Relaxed crystal structures

Cs2MnV2O6Br2 (Cmm2), relaxed in r2SCAN:
{"group": "Cmm2", "cell": {"a": 5.668, "b": 17.682, "c": 5.789}, "sites": [["Cs", "4e", 0, 0.3657, 0], ["Mn", "2a", 0, 0, 0.4772], ["V", "4e", 0, 0.1996, 0.4927], ["O", "4c", 0.25, 0.25, 0.3821], ["O", "4e", 0, 0.1102, 0.3981], ["O", "4e", 0, 0.2018, 0.7719], ["Br", "2a", 0, 0, 0.924], ["Br", "2b", 0, 0.5, 0.4755]]}

MgMnV2O6 (P1), relaxed in r2SCAN:
{"group": "P1", "cell": {"a": 5.427, "b": 5.432, "c": 5.48, "alpha": 54.28, "beta": 55.55, "gamma": 55.5}, "sites": [["Mn", "1a", 0.3677, 0.362, 0.349], ["Mg", "1a", 0.6495, 0.644, 0.6433], ["V", "1a", 0.1655, 0.1455, 0.1448], ["V", "1a", 0.8522, 0.8581, 0.849], ["O", "1a", 0.5707, 0.9468, 0.223], ["O", "1a", 0.2347, 0.5508, 0.9581], ["O", "1a", 0.9479, 0.223, 0.5663], ["O", "1a", 0.4468, 0.0507, 0.7676], ["O", "1a", 0.7848, 0.4518, 0.0297], ["O", "1a", 0.0645, 0.7827, 0.4221]]}

MgMnTiVO6 (P1), relaxed in r2SCAN:
{"group": "P1", "cell": {"a": 5.462, "b": 5.474, "c": 5.539, "alpha": 54.27, "beta": 55.16, "gamma": 55.03}, "sites": [["Mn", "1a", 0.365, 0.362, 0.353], ["Mg", "1a", 0.6501, 0.6461, 0.6482], ["Ti", "1a", 0.1647, 0.1454, 0.1395], ["V", "1a", 0.8531, 0.8613, 0.8525], ["O", "1a", 0.5698, 0.9428, 0.2322], ["O", "1a", 0.2321, 0.558, 0.9591], ["O", "1a", 0.9468, 0.2184, 0.5769], ["O", "1a", 0.4426, 0.0461, 0.7779], ["O", "1a", 0.7849, 0.447, 0.042], ["O", "1a", 0.0541, 0.7774, 0.4409]]}

MgMnNbVO6 (R3), relaxed in r2SCAN:
{"group": "R3", "cell": {"a": 5.153, "c": 14.174}, "sites": [["Mn", "3a", 0, 0, 0.36], ["Mg", "3a", 0, 0, 0.6452], ["Nb", "3a", 0, 0, 0.1527], ["V", "3a", 0, 0, 0.8516], ["O", "9b", 0.3105, 0.0076, 0.2469], ["O", "9b", 0.6855, 0.9757, 0.7542]]}

Mn2VO4 (Imma), relaxed in r2SCAN:
{"group": "Imma", "cell": {"a": 5.833, "b": 5.913, "c": 8.922}, "sites": [["Mn", "4e", 0, 0.25, 0.3654], ["Mn", "4d", 0.25, 0.25, 0.75], ["V", "4a", 0, 0, 0], ["O", "8h", 0, 0.9713, 0.2315], ["O", "8i", 0.2269, 0.25, 0.9981]]}

MgMnVO4 (Imma), relaxed in r2SCAN:
{"group": "Imma", "cell": {"a": 6.032, "b": 6.01, "c": 8.314}, "sites": [["Mn", "4e", 0, 0.25, 0.3687], ["Mg", "4d", 0.25, 0.25, 0.75], ["V", "4a", 0, 0, 0], ["O", "8h", 0, 0.9834, 0.2249], ["O", "8i", 0.2196, 0.25, 0.9978]]}

Mn2V3O8 (R-3), relaxed in r2SCAN:
{"group": "R-3", "cell": {"a": 5.853, "c": 14.807}, "sites": [["Mn", "6c", 0, 0, 0.1218], ["V", "9e", 0.5, 0, 0], ["O", "6c", 0, 0, 0.2588], ["O", "18f", 0.1939, 0.3552, 0.0675]]}

NiMnVO4 (Imma), relaxed in r2SCAN:
{"group": "Imma", "cell": {"a": 6.04, "b": 6.013, "c": 8.185}, "sites": [["Mn", "4e", 0, 0.25, 0.3706], ["Ni", "4d", 0.25, 0.25, 0.75], ["V", "4a", 0, 0, 0], ["O", "8h", 0, 0.9814, 0.2294], ["O", "8i", 0.2177, 0.25, 1.0019]]}
